Relaxed structures: NiAl(110) on LiF(001) (rock salt structure)

The metal film is strained to fit the substrate, and the learned potential PET-MAD placed it. DFT then relaxed the substrate's upper half and the film's two nearest planes, with the rest of the film rigid.

The substrate's slab alone (45 F and 45 Li atoms), relaxed in r2SCAN+rVV10:
90
Lattice="-8.4285 0 0 -2.8095 -8.4285 0 0 0 28.0293" pbc="T T F"
F -9.834 -7.022 5.5
F -7.024 -7.022 5.5
F -4.215 -7.022 5.5
F -7.024 -4.212 5.5
F -4.215 -4.212 5.5
F -1.405 -4.212 5.5
F -7.024 -1.403 5.5
F -4.215 -1.403 5.5
F -1.405 -1.403 5.5
Li -8.428 -8.426 5.559
Li -5.619 -8.426 5.559
Li -2.809 -8.426 5.559
Li -8.428 -5.616 5.559
Li -5.619 -5.616 5.559
Li -2.809 -5.616 5.559
Li -8.428 -2.807 5.559
Li -5.619 -2.807 5.559
Li -2.809 -2.807 5.559
F -8.428 -8.427 7.512
F -5.619 -8.427 7.512
F -2.809 -8.427 7.512
Li -9.833 -7.022 7.5
Li -7.023 -7.022 7.5
Li -4.214 -7.022 7.5
F -8.428 -5.617 7.512
F -5.619 -5.617 7.512
F -2.809 -5.617 7.512
Li -7.023 -4.212 7.5
Li -4.214 -4.212 7.5
Li -1.404 -4.212 7.5
F -8.428 -2.808 7.512
F -5.619 -2.808 7.512
F -2.809 -2.808 7.512
Li -7.023 -1.403 7.5
Li -4.214 -1.403 7.5
Li -1.404 -1.403 7.5
F -9.833 -7.024 9.497
F -7.024 -7.024 9.497
F -4.214 -7.024 9.497
Li -8.428 -5.619 9.497
Li -5.619 -5.619 9.497
Li -2.809 -5.619 9.497
F -7.024 -4.214 9.497
F -4.214 -4.214 9.497
F -1.405 -4.214 9.497
Li -8.428 -2.809 9.497
Li -5.619 -2.809 9.497
Li -2.809 -2.809 9.497
F -7.024 -1.405 9.497
F -4.214 -1.405 9.497
F -1.405 -1.405 9.497
Li -5.619 0 9.497
Li -2.809 0 9.497
Li 0 0 9.497
Li -9.836 -7.027 11.489
Li -7.027 -7.027 11.489
Li -4.217 -7.027 11.489
F -8.431 -5.622 11.477
F -5.622 -5.622 11.477
F -2.812 -5.622 11.477
Li -7.027 -4.217 11.489
Li -4.217 -4.217 11.489
Li -1.407 -4.217 11.489
F -8.431 -2.812 11.477
F -5.622 -2.812 11.477
F -2.812 -2.812 11.477
Li -7.027 -1.408 11.489
Li -4.217 -1.408 11.489
Li -1.408 -1.408 11.489
F -5.622 -0.003 11.477
F -2.812 -0.003 11.477
F -0.003 -0.003 11.477
Li -8.433 -5.621 13.426
Li -5.623 -5.621 13.426
Li -2.814 -5.621 13.426
Li -8.433 -2.811 13.426
Li -5.623 -2.811 13.426
Li -2.814 -2.811 13.426
Li -5.623 -0.002 13.426
Li -2.814 -0.002 13.426
Li -0.004 -0.002 13.426
F -9.835 -7.03 13.485
F -7.026 -7.03 13.485
F -4.216 -7.03 13.485
F -7.026 -4.221 13.485
F -4.216 -4.221 13.485
F -1.407 -4.221 13.485
F -7.026 -1.411 13.485
F -4.216 -1.411 13.485
F -1.407 -1.411 13.485

The strained film alone (24 Al and 24 Ni atoms), relaxed in r2SCAN+rVV10:
48
Lattice="-8.4285 0 0 -2.8095 -8.4285 0 0 0 28.0293" pbc="T T F"
Al -5.658 -7.191 15.738
Al -9.404 -5.786 15.738
Al -4.721 -4.381 15.738
Al -8.467 -2.977 15.738
Al -3.785 -1.572 15.738
Al -7.531 -0.167 15.738
Ni -7.999 -7.894 15.933
Ni -3.316 -6.489 15.933
Ni -7.062 -5.084 15.933
Ni -2.38 -3.679 15.933
Ni -6.126 -2.275 15.933
Ni -1.443 -0.87 15.933
Al -3.785 -7.893 17.796
Ni -9.872 -7.191 17.826
Al -7.531 -6.489 17.796
Ni -5.19 -5.786 17.826
Al -2.849 -5.084 17.796
Ni -8.936 -4.381 17.826
Al -6.595 -3.679 17.796
Ni -4.253 -2.977 17.826
Al -1.912 -2.274 17.796
Ni -7.999 -1.572 17.826
Al -5.658 -0.87 17.796
Ni -3.317 -0.167 17.826
Ni -8 -7.893 19.779
Al -5.658 -7.191 19.779
Ni -3.317 -6.488 19.779
Al -9.404 -5.786 19.779
Ni -7.063 -5.083 19.779
Al -4.722 -4.381 19.779
Ni -2.381 -3.679 19.779
Al -8.468 -2.976 19.779
Ni -6.127 -2.274 19.779
Al -3.785 -1.572 19.779
Ni -1.444 -0.869 19.779
Al -7.531 -0.167 19.779
Al -3.785 -7.893 21.8
Ni -9.873 -7.191 21.8
Al -7.531 -6.488 21.8
Ni -5.19 -5.786 21.8
Al -2.849 -5.083 21.8
Ni -8.936 -4.381 21.8
Al -6.595 -3.679 21.8
Ni -4.254 -2.976 21.8
Al -1.912 -2.274 21.8
Ni -8 -1.572 21.8
Al -5.658 -0.869 21.8
Ni -3.317 -0.167 21.8
